Relaxed structures from a DFT study of atomic Ti adsorbed on Si-terminated C54-TiSi2(111)

They can include metastable forms and reference structures, such as a clean host or a free molecule. Learned potentials proposed many of the starting structures, and made any amorphous part.

A slab (Si48Ti25, net moment 0.8 μB), relaxed in rev-vdW-DF2 with the first 30 atoms held:
73
Lattice="11.8869 0 0 -3.2621 11.4608 0 0 0 22.5" pbc="T T F"
Si 0.07 2.651 6
Si 6.014 2.651 6
Si 2.945 6.471 6
Si 8.889 6.471 6
Si -0.123 10.292 6
Si 5.82 10.292 6
Si 3.042 1.896 6.934
Si 8.986 1.896 6.934
Si -0.026 5.716 6.934
Si 5.917 5.716 6.934
Si 2.849 9.536 6.934
Si 8.792 9.536 6.934
Ti 5.072 0.384 7.256
Ti 11.016 0.384 7.256
Ti 2.004 4.204 7.256
Ti 7.947 4.204 7.256
Ti -1.065 8.024 7.256
Ti 4.879 8.024 7.256
Ti -0.968 3.448 8.19
Ti 4.975 3.448 8.19
Ti 1.907 7.269 8.19
Ti 7.85 7.269 8.19
Ti -1.162 11.089 8.19
Ti 4.782 11.089 8.19
Si 1.062 1.936 8.512
Si 7.005 1.936 8.512
Si 3.937 5.757 8.512
Si 9.88 5.757 8.512
Si 0.868 9.577 8.512
Si 6.812 9.577 8.512
Si -2.101 8.852 9.446
Si 3.989 1.208 9.46
Si 9.946 1.215 9.46
Si 0.928 5.029 9.463
Si 6.863 5.015 9.457
Si 3.802 8.847 9.46
Si 2.923 3.455 9.737
Si 8.866 3.453 9.73
Si -0.134 7.269 9.745
Si 5.777 7.252 9.736
Si 2.722 11.091 9.723
Si 8.669 11.09 9.736
Si -0.044 2.701 10.543
Si 2.83 6.515 10.541
Si 8.774 6.494 10.546
Si -0.256 10.321 10.528
Si 5.883 2.694 10.551
Si 5.68 10.354 10.552
Ti 7.721 8.816 10.957
Ti 1.988 1.167 11.147
Ti 4.886 5.016 11.147
Ti 1.795 8.82 11.126
Ti 7.943 1.19 11.162
Ti -1.078 5.013 11.155
Ti 10.882 0.431 11.909
Ti 4.931 0.453 11.884
Ti 1.862 4.277 11.902
Ti 7.817 4.254 11.897
Ti -1.224 8.104 11.893
Ti 4.779 8.106 11.923
Si 9.767 2.738 12.259
Si 3.81 2.758 12.26
Si 0.727 6.574 12.29
Si 3.611 10.378 12.259
Si 6.725 6.591 12.363
Si -2.37 10.378 12.398
Si 0.207 2.608 12.907
Si 6.14 2.64 12.918
Si 9.081 6.369 12.949
Si 3.073 6.46 12.898
Si 0.023 10.253 12.87
Si 5.91 10.292 12.969
Ti 7.877 8.718 13.46

A slab (Si48Ti25, net moment 1.4 μB), relaxed in rev-vdW-DF2 with the first 30 atoms held:
73
Lattice="11.8869 0 0 -3.2621 11.4608 0 0 0 22.5" pbc="T T F"
Si 0.07 2.651 6
Si 6.014 2.651 6
Si 2.945 6.471 6
Si 8.889 6.471 6
Si -0.123 10.292 6
Si 5.82 10.292 6
Si 3.042 1.896 6.934
Si 8.986 1.896 6.934
Si -0.026 5.716 6.934
Si 5.917 5.716 6.934
Si 2.849 9.536 6.934
Si 8.792 9.536 6.934
Ti 5.072 0.384 7.256
Ti 11.016 0.384 7.256
Ti 2.004 4.204 7.256
Ti 7.947 4.204 7.256
Ti -1.065 8.024 7.256
Ti 4.879 8.024 7.256
Ti -0.968 3.448 8.19
Ti 4.975 3.448 8.19
Ti 1.907 7.269 8.19
Ti 7.85 7.269 8.19
Ti -1.162 11.089 8.19
Ti 4.782 11.089 8.19
Si 1.062 1.936 8.512
Si 7.005 1.936 8.512
Si 3.937 5.757 8.512
Si 9.88 5.757 8.512
Si 0.868 9.577 8.512
Si 6.812 9.577 8.512
Si -2.169 8.869 9.412
Si 3.991 1.212 9.464
Si 9.932 1.211 9.458
Si 0.938 5.012 9.458
Si 6.866 5.024 9.46
Si 3.808 8.852 9.46
Si 2.929 3.455 9.739
Si 8.861 3.457 9.738
Si -0.128 7.238 9.707
Si 5.799 7.268 9.726
Si 2.722 11.09 9.742
Si 8.669 11.107 9.73
Si -0.047 2.695 10.544
Si 5.888 2.701 10.543
Si 2.838 6.518 10.519
Si 5.695 10.341 10.545
Si 8.756 6.509 10.576
Si -0.246 10.336 10.59
Ti 1.986 1.184 11.137
Ti 7.931 1.182 11.134
Ti -1.073 4.995 11.113
Ti 4.868 5.011 11.146
Ti 1.804 8.805 11.14
Ti 7.737 8.83 11.12
Ti -1.23 8.112 11.738
Ti 4.921 0.441 11.909
Ti 10.883 0.443 11.901
Ti 1.86 4.283 11.904
Ti 7.821 4.287 11.922
Ti 4.748 8.101 11.882
Si 9.76 2.75 12.256
Si 3.806 2.752 12.269
Si 6.721 6.598 12.268
Si -2.319 10.373 12.28
Si 3.606 10.383 12.278
Si 0.656 6.539 12.434
Si 0.2 2.624 12.907
Si 6.148 2.618 12.902
Si 3.039 6.487 12.871
Si 5.948 10.264 12.902
Si 9.079 6.454 12.979
Si 0.08 10.18 13.01
Ti -0.805 7.944 14.053
